Relaxed surfaces of TlSiGaGeO6 (I41/a)

Miller indices refer to the conventional cell with roughly a = 13.2 Å, c = 14.3 Å. A slab's termination, or an adsorbate's site, needn't be the most stable one. Unless it was free, the lattice is the bulk crystal's, which may come from another functional.

A (001) slab (16 Ga, 16 Ge, 96 O, 16 Si and 16 Tl atoms), relaxed in r2SCAN with the first 80 atoms held:
160
Lattice="13.2877 0 0 0 13.2877 0 0 0 29.514" pbc="T T F"
O 1.919 2.589 11.589
O 11.368 4.055 11.589
O 5.745 8.418 11.571
O 7.543 11.513 11.571
O 6.445 1.51 12.33
Ge 8.165 1.941 12.333
Ge 5.123 4.702 12.333
O 6.842 5.134 12.33
Si 12.6 8.089 12.355
Si 0.688 11.843 12.355
O 9.157 0.573 12.742
O 4.131 6.071 12.742
O 0.896 8.367 12.653
O 12.392 11.564 12.653
O 0.999 0.074 12.75
O 12.289 6.57 12.75
Ga 4.741 7.778 12.944
Ga 8.547 12.154 12.944
Ga 2.188 1.419 12.995
Tl 11.872 1.665 12.982
Tl 1.416 4.979 12.982
Ga 11.1 5.225 12.995
Tl 8.301 8.55 12.957
Tl 4.987 11.382 12.957
O 3.895 0.809 13.197
O 9.393 5.835 13.197
O 3.396 8.967 13.189
O 9.892 10.965 13.189
O 11.689 9.07 13.286
O 1.599 10.861 13.286
Ge 5.263 1.801 13.606
O 8.456 3.124 13.609
O 4.832 3.52 13.609
Ge 8.024 4.843 13.606
Si 1.877 9.278 13.585
Si 11.411 10.653 13.585
O 5.91 8.046 14.35
O 7.377 11.885 14.35
O 1.547 2.423 14.368
O 11.74 4.221 14.368
O 1.547 9.066 15.146
O 11.74 10.865 15.146
O 5.91 1.403 15.164
O 7.377 5.241 15.164
Si 1.877 2.634 15.93
Si 11.411 4.01 15.93
Ge 5.263 8.445 15.908
O 8.456 9.767 15.905
O 4.832 10.164 15.905
Ge 8.024 11.486 15.908
O 11.689 2.426 16.228
O 1.599 4.218 16.228
O 3.396 2.323 16.325
O 9.892 4.321 16.325
O 3.895 7.453 16.317
O 9.393 12.479 16.317
Ga 2.188 8.063 16.519
Tl 11.872 8.309 16.532
Tl 1.416 11.623 16.532
Ga 11.1 11.869 16.519
Ga 4.741 1.134 16.57
Tl 8.301 1.906 16.557
Tl 4.987 4.738 16.557
Ga 8.547 5.51 16.57
O 0.999 6.718 16.764
O 9.157 7.217 16.772
O 4.131 12.715 16.772
O 12.289 13.214 16.764
O 0.896 1.723 16.861
O 12.392 4.921 16.861
Si 12.6 1.445 17.159
Si 0.688 5.199 17.159
O 6.445 8.153 17.184
Ge 8.165 8.585 17.181
Ge 5.123 11.346 17.181
O 6.842 11.778 17.184
O 5.745 1.775 17.943
O 7.543 4.869 17.943
O 1.919 9.232 17.925
O 11.368 10.699 17.925
Tl 1.696 7.458 6.936
Tl 11.592 12.474 6.936
O 12.629 1.23 7.127
O 0.659 5.414 7.127
Tl 4.332 0.584 7.861
Tl 8.956 6.06 7.861
O 9.824 8.4 8.41
O 3.464 11.531 8.41
Ge 12.044 1.841 8.599
Ge 1.244 4.803 8.599
O 1.943 3.176 8.719
O 11.345 3.467 8.719
O 10.69 0.726 8.953
O 2.598 5.918 8.953
O 4.761 9.238 9.23
O 8.527 10.693 9.23
O 7.272 8.398 9.334
O 6.016 11.534 9.334
Si 8.734 9.101 9.431
Si 4.553 10.831 9.431
O 2.515 0.617 9.549
O 10.773 6.027 9.549
O 5.388 6.699 9.498
O 7.899 13.233 9.498
Ga 9.207 1.077 9.821
Ga 4.081 5.567 9.821
O 13.114 1.692 9.998
Ge 1.555 2.024 10.002
Ge 11.732 4.62 10.002
O 0.174 4.951 9.998
Ga 10.879 7.819 9.954
Si 5.781 8.186 9.97
Si 7.507 11.746 9.97
Ga 2.409 12.113 9.954
O 8.706 2.496 10.761
O 4.582 4.148 10.761
O 12.38 8.331 10.759
O 9.471 8.686 10.817
O 3.817 11.246 10.817
O 0.908 11.601 10.759
O 9.471 2.042 18.697
O 3.817 4.602 18.697
O 12.38 1.687 18.755
O 0.908 4.957 18.755
O 8.706 9.14 18.754
O 4.582 10.792 18.754
Si 5.781 1.542 19.544
Si 7.507 5.102 19.544
O 13.114 8.336 19.516
Ge 1.555 8.667 19.512
Ge 11.732 11.264 19.512
O 0.174 11.595 19.516
Ga 10.879 1.175 19.56
Ga 2.409 5.469 19.56
Ga 9.207 7.721 19.693
Ga 4.081 12.211 19.693
O 5.388 0.055 20.016
O 7.899 6.589 20.016
O 2.515 7.261 19.965
O 10.773 12.67 19.965
Si 8.734 2.457 20.084
Si 4.553 4.187 20.084
O 7.272 1.754 20.18
O 6.016 4.89 20.18
O 4.761 2.594 20.284
O 8.527 4.05 20.284
O 10.69 7.37 20.561
O 2.598 12.561 20.561
O 1.943 9.82 20.795
O 11.345 10.111 20.795
Ge 12.044 8.485 20.915
Ge 1.244 11.447 20.915
O 9.824 1.756 21.104
O 3.464 4.887 21.104
Tl 4.332 7.228 21.653
Tl 8.956 12.703 21.653
O 12.629 7.874 22.387
O 0.659 12.058 22.387
Tl 1.696 0.814 22.578
Tl 11.592 5.83 22.578

A (100) slab (16 Ga, 16 Ge, 96 O, 16 Si and 16 Tl atoms), relaxed in r2SCAN with the first 68 atoms held:
160
Lattice="13.2877 0 0 0 14.2997 0 0 0 27.8353" pbc="T T F"
O 4.869 3.186 11.495
O 1.723 5.046 11.491
O 8.367 9.254 11.491
O 11.513 11.114 11.495
O 6.718 5.143 11.595
O 0.074 9.157 11.595
Ge 11.486 1.151 11.976
Tl 11.623 5.375 12.011
Tl 4.979 8.925 12.011
Ge 4.843 13.149 11.976
Ge 8.585 2.424 12.116
O 9.066 6.761 12.143
O 2.423 7.539 12.143
Ge 1.941 11.875 12.116
O 4.218 5.679 12.194
O 10.861 8.62 12.194
Tl 1.906 1.8 12.253
Tl 8.55 12.5 12.253
O 9.767 1.148 12.408
O 3.124 13.152 12.408
Ga 5.51 1.813 12.499
O 9.232 3.982 12.515
Si 2.634 5.977 12.473
Si 9.278 8.322 12.473
O 2.589 10.318 12.515
Ga 12.154 12.487 12.499
Ga 8.063 5.388 12.783
Ga 1.419 8.912 12.783
O 7.217 2.015 13.109
O 0.573 12.285 13.109
O 12.479 1.56 13.345
O 5.835 12.74 13.345
O 4.321 1.568 13.844
O 10.965 12.732 13.844
O 2.323 5.582 13.991
O 8.967 8.718 13.991
O 7.453 5.59 14.491
O 0.809 8.71 14.491
O 12.715 5.135 14.726
O 6.071 9.165 14.726
Ga 11.869 1.762 15.052
Ga 5.225 12.538 15.052
O 10.699 3.168 15.32
Ga 1.134 5.337 15.337
Ga 7.778 8.963 15.337
O 4.055 11.132 15.32
Si 4.01 1.172 15.363
O 10.164 6.002 15.427
O 3.52 8.297 15.427
Si 10.653 13.127 15.363
O 2.426 1.471 15.641
Tl 4.738 5.35 15.582
Tl 11.382 8.949 15.582
O 9.07 12.829 15.641
O 10.865 0.389 15.692
Ge 11.346 4.726 15.719
Ge 4.702 9.574 15.719
O 4.221 13.911 15.692
Tl 8.309 1.775 15.824
Tl 1.665 12.524 15.824
Ge 8.445 5.999 15.859
Ge 1.801 8.3 15.859
O 13.214 2.007 16.241
O 6.57 12.293 16.241
O 4.921 2.104 16.344
O 1.775 3.964 16.34
O 8.418 10.336 16.34
O 11.564 12.195 16.344
Tl 6.792 4.156 6.927
Tl 0.148 10.144 6.927
O 4.442 4.495 7.32
O 11.086 9.804 7.32
O 6.783 1.875 8.027
O 12.39 2.123 7.99
O 5.746 12.176 7.99
O 0.139 12.425 8.027
O 4.398 7.118 8.089
O 11.042 7.182 8.089
O 9.69 1.463 8.51
Si 4.07 5.54 8.453
Si 10.714 8.76 8.453
O 3.046 12.836 8.51
Tl 4.382 2.054 8.739
Ga 11.654 5.681 8.734
Ga 5.01 8.618 8.734
Tl 11.026 12.246 8.739
O 10.587 4.244 8.81
O 3.943 10.056 8.81
Ge 10.974 2.545 8.916
O 2.496 5.485 8.941
O 9.14 8.815 8.941
Ge 4.33 11.755 8.916
Ge 7.993 1.338 9.097
Ge 1.349 12.962 9.097
Ga 0.335 1.811 9.259
Ga 6.979 12.488 9.259
O 13.219 5.456 9.549
O 6.575 8.844 9.549
O 1.261 0.342 9.654
O 1.376 3.191 9.748
O 8.02 11.108 9.748
O 7.905 13.958 9.654
O 4.966 5.158 9.752
O 11.61 9.142 9.752
Si 1.387 4.809 9.894
Si 8.031 9.491 9.894
O 8.061 2.441 10.461
O 1.417 11.858 10.461
O 11.821 2.235 10.554
O 5.177 12.065 10.554
O 5.28 0.395 11.347
Si 5.219 4.752 11.288
Si 11.863 9.547 11.288
O 11.924 13.905 11.347
Si 1.425 2.398 16.547
O 1.364 6.755 16.488
O 8.008 7.545 16.488
Si 8.069 11.902 16.547
O 8.111 4.915 17.281
O 1.467 9.385 17.281
O 11.87 4.709 17.374
O 5.227 9.591 17.374
Si 5.257 2.341 17.941
Si 11.9 11.959 17.941
O 1.677 1.992 18.083
O 5.268 3.958 18.087
O 11.911 10.341 18.087
O 8.321 12.308 18.083
O 5.383 6.808 18.182
O 12.027 7.491 18.182
O 6.713 1.694 18.287
O 0.069 12.606 18.287
Ga 6.309 5.338 18.576
Ga 12.952 8.961 18.576
Ge 11.939 5.812 18.739
Ge 5.295 8.487 18.739
O 4.148 1.665 18.894
Ge 8.958 4.605 18.919
Ge 2.314 9.695 18.919
O 10.792 12.634 18.894
O 9.345 2.906 19.025
O 2.701 11.394 19.025
Ga 8.278 1.468 19.102
Tl 2.261 5.096 19.096
Tl 8.905 9.203 19.096
Ga 1.634 12.831 19.102
O 10.242 5.687 19.326
O 3.598 8.613 19.326
Si 2.574 1.61 19.383
Si 9.217 12.69 19.383
O 2.245 0.032 19.746
O 8.889 14.268 19.746
O 7.542 5.026 19.846
O 13.149 5.275 19.808
O 6.505 9.025 19.808
O 0.898 9.273 19.846
O 2.202 2.655 20.515
O 8.846 11.645 20.515
Tl 13.139 2.994 20.908
Tl 6.495 11.306 20.908

A (110) slab (16 Ga, 16 Ge, 96 O, 16 Si and 16 Tl atoms), relaxed in r2SCAN with the first 84 atoms held:
160
Lattice="11.8069 0 0 -3.1475 11.3796 0 0 0 32.8394" pbc="T T F"
Ge -0.66 10.933 11.424
Tl 4.988 2.958 11.546
Tl 3.671 8.422 11.898
Ge 9.32 0.447 12.019
O 10.851 1.239 12.195
O 0.425 3.68 12.341
Si 1.675 4.691 12.257
O 1.174 6.243 12.307
Ga 9.271 8.636 12.265
O -0.962 7.746 12.376
O 6.066 6.891 12.48
O 6.228 10.179 12.649
O 8.111 1.37 12.93
O -0.201 11.098 13.094
Si 0.307 7.277 13.23
O 2.886 10.769 13.232
O 2.59 4.37 13.574
O 1.319 8.469 13.613
Tl 9.298 4.17 13.9
O 8.531 8.945 13.904
Ga 1.226 10.266 13.869
Ge 6.837 0.735 13.972
Tl 0.95 1.539 14.241
O 5.756 2.072 14.237
Ge 6.955 9.631 14.17
Ga 5.829 6.763 14.272
O 4.073 6.374 14.529
O -0.217 6.506 14.568
Si 3.193 5.081 14.912
O 5.871 8.497 14.909
O 7.011 5.61 15.048
O 7.227 11.028 15.212
O 7.56 0.182 15.493
O 1.286 10.528 15.661
O 3.984 3.982 15.765
O -0.305 4.235 15.801
O 1.965 5.641 15.834
O 9.517 2.254 15.947
Ga 5.261 2.703 15.876
Si 0.336 5.71 15.884
Ge 9.162 0.567 16.122
Tl 3.4 8.628 16.244
Tl -2.217 8.441 16.596
Ge 6.975 5.123 16.717
O 6.62 3.435 16.893
O 2.364 0.049 17.005
O 4.634 1.454 17.039
Ga 10.875 2.987 16.963
Si 0.846 11.36 16.955
O 0.346 1.707 17.074
O -0.103 6.541 17.178
O 8.577 5.508 17.347
O 5.762 6.042 17.627
O 9.125 0.08 17.792
Si 1.136 0.609 17.928
O 7.118 8.572 17.93
O 1.4 10.564 18.272
O -2.89 10.695 18.31
O 10.38 3.618 18.602
Tl 3.38 4.151 18.598
Ga 7.16 10.307 18.567
Ge 6.035 7.439 18.669
Tl 6.838 1.519 18.939
Ge 9.3 4.954 18.868
O 4.458 8.124 18.935
Ga -0.043 6.803 18.97
O -0.137 8.6 19.227
O 1.74 1.32 19.266
O -1.704 6.3 19.607
Si 0.875 9.792 19.61
O 1.383 5.972 19.746
O 8.025 4.32 19.91
O 6.761 6.89 20.19
O 6.923 10.179 20.359
O 3.905 2.009 20.499
O 2.144 9.323 20.463
O 0.008 10.826 20.532
Si 2.655 0.999 20.582
O 5.285 4.451 20.644
Ga 3.718 8.433 20.574
Ge 6.817 5.243 20.82
Tl 9.318 8.648 20.941
Tl -0.658 2.732 21.294
Ge 1.842 6.137 21.415
O 9.474 6.375 6.828
Tl 5.015 2.405 7.245
O 6.835 5.732 7.508
Si 8.42 5.694 7.681
O 4.712 7.256 7.681
O 1.055 11.036 7.749
O 6.945 0.331 7.957
O -1.192 8.936 8.059
Ga 3.054 7.533 8.261
O 1.549 0.281 8.463
O 2.048 6.103 8.501
Si 5.569 6.147 8.483
Ge -0.396 10.349 8.524
O 2.765 2.891 8.565
O 4.717 4.828 8.835
Ge 2.495 10.815 8.766
O 8.842 4.884 8.98
O 2.675 9.085 8.978
Tl 8.2 9.651 8.97
Tl -0.571 6.816 9.121
Ga 2.898 4.625 9.181
Ge 1.684 1.779 9.386
Ga 7.453 1.06 9.616
O 0.133 2.512 9.552
O 7.34 2.872 9.74
O 6.158 6.848 9.826
O 0.309 10.167 10.18
O 8.923 0.309 10.34
O 5.817 0.359 10.262
Si 8.315 4.027 10.289
O 2.359 1.278 10.952
O 2.634 4.494 10.976
O 9.578 3.555 11.119
O 8.262 7.622 11.112
Ga -0.609 2.729 11.185
O 7.449 5.044 11.224
Si 7.008 6.627 11.214
O -2.238 10.175 11.297
O 3.42 6.894 21.542
O 8.688 0.645 21.615
Si 5.982 10.443 21.625
O 6.558 2.135 21.721
Ga 4.938 2.961 21.654
O 4.727 9.448 21.727
O 1.696 1.195 21.863
O 1.97 4.412 21.888
O 7.214 5.381 22.499
Si 7.821 1.663 22.55
O 10.319 5.331 22.578
O 0.873 6.902 22.659
O 6.831 10.221 23.013
O 8.797 2.818 23.1
Ga 8.684 4.629 23.223
O 4.196 3.178 23.287
Ge 2.646 3.911 23.453
Ga 1.432 1.065 23.658
Tl 1.753 10.254 23.719
O 7.295 0.805 23.86
Tl 4.789 7.419 23.869
O -1.492 7.985 23.861
O 11.419 0.862 24.004
Ge -1.313 6.254 24.074
O 1.564 2.799 24.275
Ge 1.578 6.721 24.315
O -0.866 10.967 24.339
O 2.781 5.409 24.377
Si 7.42 10.922 24.356
Ga -1.872 9.537 24.579
O 2.375 8.133 24.78
O 9.191 5.358 24.883
O 0.128 6.033 25.09
O 8.277 9.813 25.158
Si 4.569 11.375 25.158
O 6.154 11.337 25.331
Tl -0.685 3.285 25.594
O 3.515 10.695 26.012

A (101) slab (16 Ga, 16 Ge, 96 O, 16 Si and 16 Tl atoms), relaxed in r2SCAN:
160
Lattice="11.8069 0 0 4.3297 10.9843 0 0 0 33.8456" pbc="T T F"
O 6.95 4.523 6.85
O 5.589 1.607 7.355
Ga 6.852 2.916 7.407
Tl 10.963 4.218 7.568
O 13.056 6.846 8.152
O 3.97 5.697 8.277
O 3.503 8.675 8.294
O 9.386 8.784 8.44
Ge 2.967 7.038 8.468
O 8.055 2.247 8.592
O 12.124 2.528 8.736
Tl 6.462 5.855 8.701
Ge 5.219 1.054 8.94
O 6.382 8.796 8.886
O 3.657 0.211 8.988
Ge 7.897 9.461 9.172
Tl 2.68 3.723 9.53
Ga 4.7 9.362 9.459
O 10.758 10.952 9.701
Ge 10.368 9.267 9.848
Si 11.676 1.615 9.949
Ga 12.437 6.917 9.863
O 0.465 0.103 9.98
O 5.091 2.403 10.039
Si 8.783 2.526 9.98
O 9.346 4.072 9.981
O 10.042 1.502 10.149
O 11.488 5.472 10.279
O 14.257 6.974 10.437
O 11.68 8.435 10.525
O 8.798 9.168 10.85
Si 10.117 5.062 11.028
O 4.514 8.499 11.081
O 7.862 2.31 11.3
O 12.214 2.297 11.376
O 9.167 6.28 11.43
Ga 6.059 2.332 11.582
Si 3.549 7.34 11.609
O 4.349 5.974 11.955
Tl 12.862 10.757 12.216
Ga 8.785 7.829 12.255
O 10.514 4.19 12.356
Tl 5.782 10.606 12.527
O 5.654 3.749 12.622
O 5.837 0.889 12.716
Si 11.556 2.967 12.704
O 14.558 7.858 12.933
O 7.131 7.994 12.947
Si 4.871 5.02 13.171
O 10.116 8.204 13.449
O 10.659 1.872 13.475
O 12.724 3.615 13.603
O 3.199 1.654 13.666
Ge 4.773 1.046 14.074
O 3.636 4.653 14.146
O 5.953 5.854 14.076
Tl 8.158 3.506 14.236
Si 6.344 7.426 14.235
Ga 2.534 3.217 14.328
Si 15.153 8.517 14.315
O 14.923 10.105 14.288
O 4.962 8.288 14.354
Tl 12.101 6.135 14.72
O 8.838 10.436 14.793
Ga 10.65 0.82 14.949
Ge 10.096 9.196 14.873
O 11.695 9.955 14.96
O 5.513 2.047 15.344
O 14.4 7.742 15.502
O 8.985 1.166 15.649
O 7.157 7.606 15.599
O 12.094 1.082 16.034
O 2.245 3.21 16.159
O 9.907 8.309 16.35
Ge 12.395 10.845 16.323
O 9.08 5.388 16.431
O 11.324 3.836 16.473
Ga 8.545 7.116 16.648
Ge 12.55 2.594 16.775
Tl 4.091 5.144 16.889
Tl 6.534 10.125 16.957
Ge 5.552 1.691 17.07
Ga 13.887 8.153 17.197
O 6.778 0.449 17.373
O 13.352 9.882 17.415
Ge 10.036 4.425 17.523
O 12.525 6.961 17.496
O 4.05 1.075 17.686
O 6.008 3.203 17.811
O 9.117 3.119 18.197
O 3.468 7.663 18.246
O 8.032 7.528 18.344
O 12.588 2.238 18.502
Ga 7.452 3.465 18.897
O 10.737 5.315 18.885
Ge 12.335 6.073 18.973
O 13.593 4.834 19.053
Tl 10.331 9.135 19.125
Ga 3.761 1.068 19.518
Si 7.279 6.752 19.531
O 5.662 6.981 19.491
Tl 9.944 0.779 19.61
O 7.508 5.165 19.558
Si 4.281 7.843 19.611
O 6.989 10.616 19.699
Ge 1.522 3.239 19.771
O 4.671 9.415 19.77
O 5.378 0.67 20.243
O 3.096 2.631 20.179
O 7.443 2.413 20.37
O 12.315 7.066 20.397
Si 5.754 10.25 20.674
O 3.494 7.275 20.899
O 7.873 7.412 20.913
Si 6.546 1.318 21.142
O 12.265 3.396 21.13
O 0.641 0.536 21.224
Tl 4.842 4.664 21.318
O 7.588 0.095 21.49
Tl 9.57 4.512 21.63
Ga 13.647 7.441 21.591
O 6.276 9.296 21.89
Si 7.075 7.929 22.237
Ga 12.043 1.953 22.264
O 13.264 8.989 22.415
O 5.888 1.988 22.47
O 10.239 1.975 22.546
O 6.111 6.77 22.765
Si 12.315 10.207 22.817
O 13.634 6.102 22.996
O 10.752 6.834 23.32
O 8.175 8.295 23.409
O 10.944 9.797 23.567
O 8.06 2.783 23.696
O 1.204 1.882 23.807
O 8.756 0.213 23.864
Si 9.319 1.759 23.866
Si 6.426 2.67 23.896
O 5.83 4.182 23.865
Ge 12.063 6.002 23.997
Ga 9.995 8.352 23.983
O 11.674 4.317 24.145
Tl 3.615 0.562 24.315
Ga 5.925 5.908 24.386
Ge 2.727 5.808 24.674
Ge 12.882 3.231 24.905
O 2.638 4.074 24.858
O 4.242 6.473 24.96
O 5.978 1.757 25.11
Tl 4.163 9.414 25.145
O 10.047 2.038 25.253
O 13.046 6.485 25.405
Ge 7.657 8.232 25.377
O 7.121 6.594 25.552
O 6.655 9.572 25.569
O 9.376 8.423 25.693
Tl 7.138 0.067 26.278
Ga 11.25 1.369 26.439
O 12.512 2.678 26.491
O 15.481 10.747 26.995
